Relaxed structures from a DFT study of a stack of HfO2 on Ga-terminated GaAs(001)

They can include metastable forms and reference structures, such as a clean host or a free molecule. Learned potentials proposed many of the starting structures, and made any amorphous part.

A periodic cell (As40Ga48H2Hf38O87), relaxed in r2SCAN:
215
Lattice="11.3358 0 0 0 11.3358 0 0.2078 -0.655 27.7449" pbc="T T T"
Ga 8.309 0.365 0.238
Ga 5.523 8.318 0.24
Ga 3.367 10.863 0.195
Ga 5.917 2.683 0.432
Ga 11.066 3.058 0.373
Ga 2.522 5.547 0.453
Ga 0.403 8.164 0.574
Ga 8.686 5.586 0.767
As 7.198 9.779 1.54
As 4.346 1.284 1.651
As 9.943 1.378 1.749
As 4.216 6.883 1.748
As 1.673 9.83 1.754
As 1.353 4.07 1.895
As 7.159 4.152 1.933
As 10.127 7.041 2.006
Ga 5.802 11.177 3.072
Ga 0.128 11.251 3.087
Ga 2.924 2.662 3.156
Ga 5.702 5.599 3.224
Ga 2.914 8.347 3.239
Ga 8.594 8.525 3.175
Ga 8.591 2.722 3.288
Ga 0.106 5.554 3.392
As 1.501 1.287 4.588
As 7.157 1.261 4.601
As 4.314 4.126 4.599
As 7.169 7.035 4.576
As 4.364 9.809 4.568
As 10.049 9.882 4.588
As 9.98 4.134 4.713
As 1.544 6.98 4.723
Ga 2.925 -0.136 6.006
Ga 8.612 -0.087 6.034
Ga 0.103 2.702 6.048
Ga 5.759 2.716 6.006
Ga 8.543 5.592 6.046
Ga 0.083 8.428 6.044
Ga 5.759 8.417 6.02
Ga 2.955 5.543 6.084
As 4.345 1.3 7.409
As 1.516 4.119 7.447
As 9.986 7.001 7.433
As 7.179 9.826 7.426
As 10.019 1.312 7.48
As 7.154 4.146 7.47
As 4.367 6.99 7.472
As 1.506 9.818 7.48
Ga 5.763 -0.094 8.843
Ga 2.966 2.725 8.837
Ga 0.075 5.55 8.811
Ga 8.565 8.406 8.846
Ga 0.083 -0.106 8.915
Ga 8.601 2.732 8.895
Ga 5.76 5.579 8.912
Ga 2.926 8.388 8.899
As 1.573 1.331 10.259
As 7.168 1.296 10.294
As 4.334 4.139 10.298
As 10.023 4.182 10.291
As 1.492 6.903 10.251
As 7.177 7.026 10.311
As 4.371 9.835 10.285
As 9.931 9.811 10.284
Ga 0.205 2.79 11.638
Ga 11.344 8.311 11.579
Ga 2.973 -0.068 11.705
Ga 5.771 2.731 11.7
Ga 2.89 5.513 11.743
Ga 8.604 5.616 11.707
Ga 8.481 -0.173 11.785
Ga 5.77 8.453 11.754
As 10.094 1.341 12.901
As 1.502 9.698 12.856
As 7.172 4.222 13.117
As 4.33 6.996 13.06
As 4.385 1.367 13.182
As 9.958 7.011 13.173
As 1.517 4.104 13.26
As 7.057 9.794 13.357
Ga 11.174 10.879 14.072
Ga 8.601 2.635 14.241
Ga 2.771 8.296 14.394
Ga 5.571 5.487 14.489
Ga 0.267 5.824 14.493
Ga 6 0.314 14.712
Ga 3.261 2.978 14.652
Ga 8.697 8.496 14.71
O 7.577 1.278 14.908
O 9.822 9.948 14.953
O 1.626 6.978 15.069
O 4.287 4.385 15.318
H 3.323 9.272 15.464
O 0.593 -0.153 15.737
O 9.054 2.971 16.034
O 3.13 1.996 16.166
O 5.932 6.087 16.2
O 11.115 5.418 16.261
O 8.205 7.803 16.388
O 5.844 0.795 16.521
O 10.871 8.088 16.5
O 5.462 9.098 16.834
Hf 1.685 0.892 17.039
Hf 7.849 1.454 17.011
Hf 10.494 10.168 16.956
O 0.774 2.739 17.145
Hf 1.372 6.977 17.133
O 8.777 -0.203 17.202
O 3.44 7.244 17.159
O 3.36 -0.239 17.27
Hf 10.415 3.807 17.284
Hf 4.224 5.243 17.271
Hf 6.397 7.577 17.506
O 2.194 5.119 17.625
O 1.641 8.969 17.761
Hf 9.703 7.329 17.92
Hf 3.736 9.238 17.867
Hf 4.581 1.401 18
O 11.388 0.262 18.192
O 4.078 3.471 18.28
O 9.25 5.304 18.299
O 6.588 2.037 18.605
O 9.201 2.316 18.55
O 5.327 6.082 18.724
O 10.292 9.152 18.756
Hf 1.975 3.538 18.863
O 0.188 6.917 18.875
O 7.895 7.821 18.928
O 2.479 1.525 18.977
O 11.266 3.866 19.193
O 4.953 0.056 19.399
O 5.012 8.489 19.357
Hf 0.873 8.96 19.668
Hf 10.591 1.123 19.843
O 2.537 7.33 20.046
O 2.729 10.062 20.009
Hf 9.623 4.709 20.189
Hf 7.658 2.123 20.302
O 8.823 0.446 20.426
O 2.283 4.591 20.574
Hf 4.512 6.759 20.555
O 0.22 10.733 20.661
O 7.715 4.12 20.839
Hf 4.879 10.004 20.816
Hf 7.923 8.055 20.874
O 0.802 1.872 21.045
Hf 2.321 0.434 21.113
O 9.727 2.745 21.074
O 9.268 6.542 21.095
O 5.036 4.758 21.302
O 6.77 9.693 21.336
O 6.439 6.81 21.358
O 11.152 5.083 21.54
Hf 1.447 6.386 21.488
O 0.451 8.174 21.52
O 9.253 9.403 21.637
O 3.504 2.175 21.699
O 6.749 1.175 21.827
O 4.373 8.345 21.973
O 4.127 -0.097 22.192
Hf 3.4 4.059 22.227
Hf 8.082 -0.368 22.289
Hf 11.261 3.118 22.446
Hf 6.681 4.96 22.433
O 3.225 6.214 22.428
Hf 11.077 9.863 22.627
O 1.617 10.763 22.741
Hf 10.041 6.314 23.087
O 9.914 0.202 23.152
O 1.637 3.887 23.216
O 7.981 6.27 23.334
Hf 4.713 1.461 23.388
O 9.908 4.243 23.542
O 0.689 6.424 23.525
O 6.366 3.071 23.573
O 10.115 8.321 23.734
Hf 4.162 7.643 23.86
O 0.345 1.976 24.025
O 5.564 5.653 24.05
O 7.69 10.282 24.113
O 3.912 3.417 24.192
O 2.991 1.117 24.509
O 2.297 8.302 24.529
O 4.359 9.769 24.45
O 6.055 8.011 24.56
Hf 2.425 10.392 24.685
O 5.903 0.717 24.835
O 11.505 10.232 24.774
Hf 10.562 0.714 25.147
Hf 1.926 2.926 25.079
O 3.344 6.132 25.236
O 9.142 2.161 25.306
Hf 7.133 2.363 25.325
O 9.629 6.287 25.289
Hf 7.401 6.539 25.29
Hf 6.18 9.865 25.304
Hf 1.398 6.578 25.414
O 7.761 4.403 25.516
Hf 9.859 4.255 25.569
O 0.615 4.575 25.578
Hf 9.899 8.8 25.631
Hf 4.754 4.703 25.687
O 7.991 8.354 26.136
O 0.519 1.8 26.458
O 9.585 10.68 26.478
O 5.735 3.069 26.643
O 11.425 7.923 26.553
O 2.473 10.624 26.608
O 3.098 3.877 26.655
O 5.856 6.243 26.693
O 7.307 0.919 27.207
O 5.09 9.265 27.174
H 8.231 5.918 27.491
O 1.769 6.303 27.519
O 10.033 3.735 27.577

A periodic cell (As40Ga48H2Hf38O87), relaxed in HSE06:
215
Lattice="11.3358 0 0 0 11.3358 0 0.2078 -0.655 27.7449" pbc="T T T"
Ga 8.305 0.366 0.236
Ga 5.515 8.313 0.234
Ga 3.373 10.866 0.208
Ga 5.919 2.69 0.439
Ga 11.063 3.056 0.371
Ga 2.514 5.541 0.455
Ga 0.407 8.161 0.575
Ga 8.691 5.583 0.771
As 7.192 9.78 1.535
As 4.352 1.287 1.662
As 9.941 1.376 1.75
As 4.211 6.883 1.75
As 1.676 9.829 1.76
As 1.347 4.066 1.901
As 7.159 4.156 1.944
As 10.13 7.044 2.013
Ga 5.805 11.177 3.075
Ga 0.129 11.252 3.084
Ga 2.926 2.663 3.159
Ga 5.7 5.606 3.228
Ga 2.916 8.346 3.244
Ga 8.591 8.531 3.172
Ga 8.592 2.721 3.292
Ga 0.106 5.556 3.398
As 1.5 1.288 4.588
As 7.158 1.261 4.604
As 4.313 4.13 4.6
As 7.17 7.041 4.576
As 4.366 9.811 4.57
As 10.048 9.886 4.587
As 9.98 4.135 4.717
As 1.545 6.982 4.728
Ga 2.925 -0.133 6.004
Ga 8.615 -0.083 6.037
Ga 0.106 2.705 6.048
Ga 5.761 2.721 6.006
Ga 8.542 5.597 6.045
Ga 0.082 8.434 6.043
Ga 5.762 8.422 6.022
Ga 2.958 5.546 6.088
As 4.344 1.304 7.406
As 1.518 4.122 7.449
As 9.988 7.006 7.431
As 7.181 9.83 7.429
As 10.022 1.318 7.481
As 7.155 4.151 7.47
As 4.37 6.997 7.472
As 1.506 9.825 7.479
Ga 5.763 -0.087 8.84
Ga 2.97 2.729 8.836
Ga 0.076 5.557 8.809
Ga 8.569 8.411 8.846
Ga 0.086 -0.097 8.916
Ga 8.605 2.74 8.894
Ga 5.764 5.588 8.911
Ga 2.927 8.395 8.897
As 1.494 6.912 10.248
As 1.576 1.339 10.262
As 7.169 1.304 10.288
As 4.336 4.148 10.292
As 10.027 4.189 10.292
As 7.185 7.03 10.312
As 4.37 9.844 10.283
As 9.934 9.821 10.282
Ga 0.211 2.804 11.64
Ga 11.349 8.321 11.577
Ga 2.973 -0.061 11.707
Ga 5.777 2.746 11.691
Ga 2.89 5.518 11.737
Ga 8.614 5.623 11.712
Ga 5.773 8.461 11.745
Ga 8.48 -0.164 11.777
As 10.092 1.35 12.892
As 1.505 9.703 12.864
As 4.34 6.995 13.045
As 7.181 4.225 13.119
As 4.385 1.387 13.168
As 9.968 7.025 13.176
As 1.516 4.123 13.265
As 7.059 9.804 13.345
Ga 11.16 10.882 14.068
Ga 8.608 2.639 14.255
Ga 2.791 8.294 14.388
Ga 5.583 5.496 14.487
Ga 0.275 5.85 14.518
Ga 3.269 3 14.648
Ga 6.013 0.338 14.678
Ga 8.692 8.505 14.707
O 7.6 1.269 14.912
O 9.809 9.958 14.954
O 1.655 6.979 15.087
O 4.296 4.402 15.311
H 3.373 9.275 15.439
O 0.553 -0.116 15.733
O 9.043 2.978 16.05
O 3.117 2.033 16.167
O 5.947 6.093 16.196
O 11.087 5.446 16.271
O 8.225 7.804 16.384
O 5.825 0.848 16.475
O 10.918 8.127 16.501
O 5.503 9.115 16.844
Hf 1.654 0.926 17.021
Hf 7.827 1.459 17.018
Hf 10.476 10.191 16.954
O 0.774 2.777 17.138
O 3.319 -0.212 17.166
O 8.76 -0.186 17.21
Hf 1.432 7.025 17.15
O 3.495 7.268 17.186
Hf 10.406 3.83 17.289
Hf 4.236 5.256 17.266
Hf 6.401 7.572 17.515
O 2.209 5.146 17.634
O 1.71 8.989 17.799
Hf 9.737 7.331 17.891
Hf 3.806 9.337 17.888
Hf 4.549 1.377 17.953
O 11.373 0.29 18.188
O 4.073 3.471 18.265
O 9.268 5.313 18.312
O 6.544 1.956 18.638
O 9.158 2.339 18.572
O 5.352 6.05 18.724
O 10.305 9.16 18.741
Hf 1.989 3.551 18.85
O 0.215 6.946 18.865
O 7.923 7.796 18.915
O 2.484 1.528 18.954
O 4.906 -0.19 19.171
O 11.261 3.85 19.195
O 5.033 8.438 19.367
Hf 0.883 8.959 19.67
Hf 10.59 1.136 19.85
O 2.54 7.317 20.07
O 2.716 10.062 20.057
Hf 9.62 4.699 20.197
Hf 7.655 2.118 20.3
O 8.831 0.453 20.437
Hf 4.517 6.74 20.543
O 2.281 4.582 20.584
O 0.219 10.74 20.672
O 7.712 4.107 20.843
Hf 4.87 9.972 20.804
Hf 7.921 8.04 20.858
O 0.795 1.869 21.055
O 9.732 2.745 21.087
O 9.259 6.526 21.111
Hf 2.29 0.417 21.156
O 5.032 4.745 21.315
O 6.773 9.687 21.295
O 6.445 6.789 21.358
O 11.149 5.084 21.543
Hf 1.447 6.384 21.497
O 0.453 8.174 21.522
O 9.245 9.385 21.635
O 3.486 2.17 21.724
O 6.737 1.155 21.806
O 4.386 8.33 21.963
O 4.144 -0.083 22.142
Hf 3.395 4.056 22.238
Hf 8.071 -0.384 22.271
Hf 11.266 3.128 22.449
Hf 6.68 4.955 22.434
O 3.224 6.207 22.438
Hf 11.065 9.846 22.63
O 1.613 10.736 22.764
Hf 10.032 6.308 23.098
O 9.894 0.17 23.172
O 1.637 3.883 23.23
O 7.975 6.257 23.346
Hf 4.71 1.454 23.394
O 9.909 4.241 23.544
O 0.681 6.428 23.53
O 6.358 3.043 23.578
O 10.105 8.316 23.741
Hf 4.149 7.633 23.859
O 0.332 1.972 24.025
O 5.571 5.627 24.06
O 7.636 10.266 24.08
O 3.905 3.401 24.202
O 4.347 9.766 24.428
O 2.982 1.1 24.502
O 6.024 7.989 24.587
O 2.3 8.291 24.55
Hf 2.413 10.377 24.708
O 11.498 10.221 24.784
O 5.89 0.712 24.852
Hf 10.553 0.705 25.143
Hf 1.919 2.911 25.083
O 3.344 6.123 25.232
O 9.137 2.154 25.305
Hf 7.126 2.352 25.333
O 9.624 6.274 25.289
Hf 7.394 6.524 25.296
Hf 6.158 9.852 25.292
Hf 1.396 6.56 25.419
O 7.763 4.389 25.523
Hf 9.853 4.241 25.569
O 0.611 4.564 25.582
Hf 9.897 8.787 25.637
Hf 4.747 4.693 25.691
O 7.99 8.343 26.124
O 0.512 1.793 26.458
O 9.569 10.67 26.471
O 5.731 3.066 26.648
O 11.42 7.906 26.558
O 2.483 10.627 26.622
O 3.092 3.873 26.659
O 5.854 6.229 26.703
O 7.313 0.935 27.22
O 5.085 9.264 27.181
H 8.235 5.921 27.494
O 1.77 6.299 27.521
O 10.033 3.733 27.579
